Relaxed structures from a DFT study of interstitial H in amorphous InGaZnO4 of low density (5.53 g/cm³)

They can include metastable forms and reference structures, such as a clean host or a free molecule. Learned potentials proposed many of the starting structures, and made any amorphous part.

A periodic cell (Ga24HIn24O96Zn24, charge -1), relaxed in HSE06:
169
Lattice="13.1141 0 0 0 13.1141 0 0 0 13.1141" pbc="T T T"
Zn 6.418 7.543 0.012
Ga 7.352 3.341 0.092
O 11.343 6.114 0.369
In 9.304 6.327 0.412
O 11.77 9.8 0.351
O 11.949 0.423 0.473
O 8.117 1.677 0.576
O 5.644 2.818 0.552
O 3.553 5.316 0.602
O 2.466 2.249 0.72
Zn 0.585 10.048 0.657
Zn 1.968 4.1 0.843
O 6.511 9.316 0.91
O 3.732 8.292 1.017
Ga 4.731 9.89 1.06
In 7.773 10.986 1.104
O 6.257 12.333 1.082
O 8.125 4.627 1.159
O 2.203 12.323 1.317
Ga 4.26 6.674 1.634
O 6.08 6.604 1.74
Ga 2.632 0.885 1.922
O 9.814 0.307 1.991
In 10.761 9.084 2.024
Zn 12.283 5.798 2.076
O 9.28 7.549 2.152
O 9.402 10.555 2.195
Ga 11.619 0.592 2.286
Zn 4.777 2.858 2.291
O 4.413 0.917 2.4
Ga 8.416 1.4 2.392
O 0.858 4.628 2.411
O 12.378 7.723 2.418
O 1.238 9.831 2.47
O 4.263 10.808 2.573
Ga 2.467 11.165 2.757
O 11.72 2.35 2.878
Ga 7.602 4.443 2.994
In 7.314 7.767 3.055
O 3.371 6.575 3.25
In 5.563 12.47 3.159
O 1.589 1.347 3.319
Zn 0.419 2.801 3.322
O 8.837 2.981 3.307
O 11.097 5.075 3.415
O 3.378 3.74 3.49
Ga 2.24 5.158 3.544
O 7.012 11.039 3.479
O 12.463 12.725 3.533
O 7.14 0.828 3.558
O 6.141 3.496 3.584
Ga 0.123 8.868 3.566
Ga 10.558 3.4 3.828
Zn 9.875 6.497 3.798
O 7.996 5.934 3.911
O 11.68 9.858 3.894
O 5.604 8.412 4.018
Zn 8.869 10.821 4.045
O 2.289 11.786 4.445
Ga 4.439 7.215 4.639
Ga 11.645 11.529 4.647
O 8.25 8.945 4.655
In 1.006 0.212 5.001
Ga 6.844 1.943 4.981
In 4.561 3.806 5.191
O 1.636 5.485 5.236
O 0.402 8.151 5.207
In 6.384 10.01 5.22
O 9.948 11.942 5.152
O 0.277 2.184 5.431
O 5.056 1.843 5.615
O 4.998 5.763 5.638
O 10.425 7.029 5.579
O 5.177 11.781 5.569
O 10.463 3.394 5.685
O 3.308 8.095 5.725
Ga 1.75 7.212 5.994
O 12.804 11.93 6.036
O 7.178 3.41 6.115
Zn 3.255 11.58 6.081
Zn 1.282 3.758 6.164
Zn 8.731 7.933 6.203
Zn 11.929 8.11 6.352
O 7.596 0.849 6.472
In 10.936 5.26 6.608
O 3.04 3.315 6.803
O 2.184 0.113 6.908
Zn 3.589 1.365 6.904
O 7.739 11.141 6.915
In 12.051 2.191 7.012
O 6.106 8.879 6.97
In 9.241 12.66 7.005
O 12.725 4.177 7.141
In 8.812 2.893 7.232
O 7.886 6.541 7.213
In 6.177 12.51 7.309
Zn 4.236 8.687 7.357
In 5.934 5.989 7.467
O 3.33 10.339 7.533
O 10.221 1.418 7.565
Zn 6.057 2.383 7.579
H 9.015 8.991 7.629
O 11.816 9.512 7.599
Ga 12.522 11.202 7.683
O 11.871 6.704 7.808
O 1.548 7.128 7.771
O 9.684 4.56 8.149
O 5.016 0.841 8.245
Zn 0.328 5.671 8.206
O 10.831 11.841 8.236
O 5.278 4.099 8.265
In 7.218 9.779 8.506
O 4.536 7.147 8.632
Zn 10.207 9.925 8.577
O 12.646 1.05 8.654
Ga 8.681 5.955 8.78
In 3.32 3.794 8.916
O 7.452 2.707 8.989
O 0.725 11.319 8.969
Ga 2.546 10.707 9.087
In 1.449 0.373 9.179
O 8.659 0.061 9.273
O 1.585 4.785 9.314
Zn 2.653 7.327 9.286
O 6.217 11.494 9.262
O 6.991 5.677 9.545
Zn 11.585 7.479 9.527
In 10.796 0.415 9.589
O 2.735 2.001 9.678
O 9.644 7.135 9.757
O 3.059 12.21 9.943
Ga 6.352 4.012 10.024
O 2.361 9.175 10.126
Zn 4.87 13.019 10.091
Zn 5.778 7.194 10.179
O 7.045 8.575 10.157
O 9.096 10.137 10.153
Ga 8.014 1.588 10.401
Zn 7.82 11.883 10.523
O 11.911 9.114 10.624
O 4.576 4.251 10.777
O 12.677 6.361 10.823
Zn 0.555 9.868 10.836
Ga 1.049 5.356 10.983
Ga 8.64 8.105 10.985
O 9.76 1.546 11.142
O 2.545 6.537 11.142
O 6.663 0.472 11.152
O 0.845 0.793 11.251
O 11.37 12.29 11.276
O 7.388 3.286 11.398
In 2.434 2.026 11.759
In 10.499 10.401 11.788
Ga 3.935 5.515 11.924
O 4.918 7.13 11.897
O 3.95 0.488 12.028
O 1.604 4.026 12.063
In 3.008 8.485 12.138
O 7.864 6.768 12.152
O 0.912 11.288 12.227
Ga 12.923 12.781 12.2
In 12.113 7.742 12.392
O 9.858 8.422 12.369
Zn 2.857 11.972 12.384
O 8.838 11.7 12.48
O 0.959 8.532 12.563
O 3.917 10.358 12.572
In 9.854 0.433 12.894
In 5.737 0.815 13.047
